Relaxed structures: Pnma K2SO4(001) on I4/mmm K2HgO2(101)

2 cells of K2SO4(001) on 3 of K2HgO2(101), with [1-10] along [1-3-1]; the film is strained by +1.9% and −1.6% in the plane and +0.1% along its normal. The learned potential PET-MAD placed the film on the substrate, for up to three pairs of terminations. DFT then relaxed up to 6 Å on each side of the interface, with the rest of the substrate held and the rest of the film rigid, and the same atoms of each slab alone.

The interface (15 Hg, 62 K, 94 O and 16 S atoms), relaxed in r2SCAN+rVV10:
187
Lattice="-5.7839 -7.2549 0 5.7839 -7.2549 0 0 0 51.2" pbc="T T F"
K -1.936 -7.337 6.813
K 1.92 -7.336 6.813
K -0.008 -0.082 6.813
O 0.006 -12.246 7.621
O -1.922 -4.991 7.621
O 1.934 -4.991 7.621
Hg 0.002 -10.325 7.916
Hg -1.926 -3.07 7.916
Hg 1.93 -3.07 7.916
O -3.865 -8.368 8.288
O -0.009 -8.368 8.288
O 3.847 -8.368 8.288
K -3.854 -5.863 9.237
K 0.002 -5.863 9.237
K 3.858 -5.863 9.237
K -1.929 -8.596 10.415
K 1.927 -8.596 10.415
K -0.001 -1.341 10.415
O -0.002 -13.348 11.188
O -1.93 -6.093 11.188
O 1.925 -6.093 11.188
Hg 0 -11.436 11.675
Hg -1.928 -4.181 11.675
Hg 1.928 -4.181 11.675
O -3.856 -9.521 12.203
O 0 -9.521 12.203
O 3.856 -9.521 12.203
K -3.856 -6.985 12.902
K 0 -6.985 12.902
K 3.856 -6.985 12.902
K -1.928 -9.656 14.165
K 1.928 -9.656 14.165
K 0 -2.401 14.165
O 0 -14.375 14.864
O -1.928 -7.12 14.864
O 1.928 -7.12 14.864
Hg 0 -12.46 15.392
Hg -1.928 -5.205 15.392
Hg 1.928 -5.205 15.392
O 0 -10.546 15.92
O -1.928 -3.291 15.92
O 1.928 -3.291 15.92
K -3.856 -8.01 16.619
K 0 -8.01 16.619
K 3.856 -8.01 16.619
K -1.928 -10.681 17.883
K 1.928 -10.681 17.883
K 0 -3.426 17.883
O -1.928 -8.145 18.582
O 1.928 -8.145 18.582
O 0 -0.89 18.582
Hg 0.002 -13.501 19.112
Hg -1.936 -6.246 19.107
Hg 1.931 -6.249 19.093
O -0.003 -11.603 19.635
O 1.932 -4.356 19.618
O -1.936 -4.348 19.628
K -3.838 -9.076 20.265
K 3.827 -9.061 20.331
K 0.021 -9.06 20.384
K -1.963 -11.779 21.615
K 0.022 -4.551 21.568
K 1.923 -11.718 21.655
O 0.029 -1.945 22.197
O -1.946 -9.207 22.278
O 1.95 -9.164 22.463
Hg -5.749 -7.27 22.632
Hg -1.971 -7.284 22.748
Hg 1.936 -7.251 22.991
O -0.034 -12.656 23.239
O -1.875 -5.4 23.292
O 1.843 -5.349 23.508
K 1.911 -2.781 23.83
K -1.791 -2.897 23.896
K -0.141 -10.135 24.138
K -0.334 -6.391 25.408
K 5.115 -6.565 25.614
O -2.25 -8.741 25.882
O 1.125 -8.689 26.044
O 1.111 -1.397 26.006
O 3.553 -8.747 26.073
S -3.408 -8.186 26.636
S 2.342 -8.206 26.741
O -3.358 -6.713 26.677
K 2.38 -11.366 26.801
O 2.386 -6.729 26.752
K 2.371 -4.103 26.818
O -0.516 -11.551 26.951
O -0.52 -4.266 26.955
O -3.364 -8.732 28.03
O 2.321 -8.728 28.138
S -0.51 -12.075 28.347
K -0.544 -8.909 28.34
O -0.495 -6.299 28.304
S -0.517 -4.826 28.334
O -0.504 -13.551 28.354
K -0.507 -1.678 28.359
O -1.724 -11.577 29.045
O 0.702 -11.569 29.04
O -1.735 -4.35 29.042
O 0.69 -4.322 29.045
K -3.411 -6.475 29.529
K 2.366 -6.456 29.566
K -3.409 -10.05 30.502
K 2.372 -10.055 30.514
O -5.098 -7.947 31.021
O -1.728 -7.948 31.022
O 0.686 -7.947 31.021
O 4.056 -7.948 31.022
K -0.52 -12.574 31.617
K -0.52 -5.319 31.617
O -0.52 -9.947 31.689
S -0.52 -8.471 31.709
O -0.52 -2.692 31.689
S -0.52 -1.216 31.709
O -3.413 -5.095 31.905
O 2.371 -5.095 31.905
O -0.52 -7.953 33.102
O -0.52 -0.698 33.102
O 2.371 -10.36 33.324
S -3.412 -4.582 33.299
S 2.372 -4.582 33.299
O 2.371 -3.106 33.324
K -3.412 -7.733 33.391
K 2.372 -7.733 33.391
O 1.167 -12.364 33.986
O -2.205 -5.109 33.982
O 1.167 -5.109 33.986
O 3.579 -5.109 33.982
K -0.52 -10.248 34.516
K -0.52 -2.993 34.516
K -0.519 -6.62 35.458
K 5.265 -6.62 35.458
O -2.204 -8.737 35.991
O 1.166 -8.733 35.99
O 3.58 -8.737 35.991
O 1.166 -1.478 35.99
K 2.371 -11.362 36.582
K 2.371 -4.107 36.582
S -3.411 -8.211 36.677
S 2.373 -8.211 36.677
O -3.408 -6.734 36.657
O 2.376 -6.734 36.657
O -0.519 -11.585 36.871
O -0.519 -4.33 36.871
O -3.412 -8.728 38.069
O 2.372 -8.728 38.069
O -0.516 -13.576 38.287
S -0.519 -12.1 38.265
O -0.516 -6.321 38.287
S -0.519 -4.845 38.265
K -0.521 -8.949 38.358
K -0.521 -1.694 38.358
O -1.728 -11.576 38.949
O -1.728 -4.322 38.949
O 0.685 -11.571 38.952
O 0.685 -4.316 38.952
K -3.414 -6.423 39.488
K 2.37 -6.423 39.488
K -3.412 -10.05 40.431
K 2.372 -10.05 40.431
O -5.099 -7.952 41.009
O 0.685 -7.952 41.009
O -1.734 -7.947 41.006
O 4.05 -7.947 41.006
K -0.524 -12.599 41.582
O -0.53 -9.972 41.58
K -0.524 -5.344 41.582
O -0.53 -2.717 41.58
S -0.526 -8.498 41.68
S -0.526 -1.244 41.68
O -3.418 -4.981 41.86
O 2.366 -4.981 41.86
O -0.527 -8.07 43.101
O -0.527 -0.815 43.101
K -3.416 -7.622 43.247
K 2.368 -7.622 43.247
S -3.415 -4.552 43.294
S 2.369 -4.552 43.294
O 2.36 -10.321 43.389
O 2.36 -3.066 43.389
O 1.161 -12.368 43.938
O -2.195 -5.099 43.927
O 1.161 -5.113 43.938
O 3.589 -5.099 43.927
K -0.511 -10.413 44.36
K -0.511 -3.158 44.36

The strained slab of Pnma K2SO4(001) alone (32 K, 64 O and 16 S atoms), relaxed in r2SCAN+rVV10:
112
Lattice="-5.7839 -7.2549 0 5.7839 -7.2549 0 0 0 32" pbc="T T F"
K -0.525 -6.778 6.647
K 5.259 -6.778 6.647
O -2.2 -8.728 7.066
O 1.155 -8.723 7.067
O 3.584 -8.728 7.066
O 1.155 -1.468 7.067
O -3.409 -6.688 7.617
O 2.375 -6.688 7.617
S -3.413 -8.175 7.707
S 2.371 -8.175 7.707
K 2.372 -11.249 7.755
K 2.372 -3.994 7.755
O -0.521 -11.699 7.894
O -0.521 -4.444 7.894
O -3.413 -8.607 9.139
O 2.371 -8.607 9.139
S -0.52 -12.125 9.315
S -0.52 -4.87 9.315
O -0.517 -13.599 9.416
K -0.521 -8.971 9.405
O -0.517 -6.344 9.416
K -0.521 -1.716 9.405
O -1.73 -11.576 9.986
O 0.69 -11.573 9.985
O -1.73 -4.321 9.986
O 0.69 -4.318 9.985
K -3.413 -6.418 10.562
K 2.371 -6.418 10.562
K -3.412 -10.047 11.499
K 2.372 -10.047 11.499
O -5.097 -7.945 12.036
O -1.727 -7.946 12.037
O 0.687 -7.945 12.036
O 4.057 -7.947 12.037
K -0.519 -12.573 12.632
K -0.519 -5.318 12.632
O -0.519 -9.946 12.704
S -0.519 -8.469 12.723
O -0.519 -2.691 12.704
S -0.519 -1.214 12.723
O -3.412 -5.094 12.92
O 2.372 -5.094 12.92
O -0.519 -7.952 14.116
O -0.519 -0.697 14.116
O 2.372 -10.359 14.338
S -3.411 -4.58 14.314
S 2.373 -4.58 14.314
O 2.372 -3.104 14.338
K -3.411 -7.731 14.406
K 2.373 -7.731 14.406
O 1.168 -12.363 15.001
O -2.203 -5.107 14.997
O 1.168 -5.108 15.001
O 3.58 -5.107 14.997
K -0.519 -10.246 15.531
K -0.519 -2.991 15.531
K -0.518 -6.619 16.473
K 5.266 -6.619 16.473
O -2.203 -8.735 17.006
O 1.167 -8.732 17.005
O 3.581 -8.735 17.006
O 1.167 -1.477 17.005
K 2.372 -11.36 17.596
K 2.372 -4.105 17.596
S -3.41 -8.209 17.692
S 2.374 -8.209 17.692
O -3.407 -6.732 17.672
O 2.377 -6.732 17.672
O -0.518 -11.584 17.886
O -0.518 -4.329 17.886
O -3.411 -8.726 19.084
O 2.373 -8.726 19.084
O -0.515 -13.575 19.302
S -0.518 -12.099 19.28
O -0.515 -6.32 19.302
S -0.518 -4.844 19.28
K -0.519 -8.947 19.373
K -0.519 -1.693 19.373
O -1.727 -11.575 19.963
O 0.686 -11.57 19.967
O -1.727 -4.32 19.963
O 0.686 -4.315 19.967
K -3.413 -6.421 20.503
K 2.371 -6.421 20.503
K -3.411 -10.048 21.446
K 2.373 -10.048 21.446
O -5.097 -7.951 22.024
O 0.687 -7.951 22.024
O -1.733 -7.945 22.021
O 4.051 -7.945 22.021
K -0.523 -12.597 22.597
O -0.529 -9.97 22.595
K -0.523 -5.342 22.597
O -0.529 -2.715 22.595
S -0.525 -8.497 22.695
S -0.525 -1.242 22.695
O -3.417 -4.979 22.875
O 2.367 -4.979 22.875
O -0.526 -8.068 24.116
O -0.526 -0.813 24.116
K -3.415 -7.62 24.262
K 2.369 -7.62 24.262
S -3.414 -4.55 24.308
S 2.37 -4.55 24.308
O 2.361 -10.32 24.404
O 2.361 -3.065 24.404
O -2.194 -5.097 24.942
O 3.59 -5.097 24.942
O 1.162 -12.366 24.953
O 1.162 -5.112 24.953
K -0.51 -10.412 25.375
K -0.51 -3.157 25.375
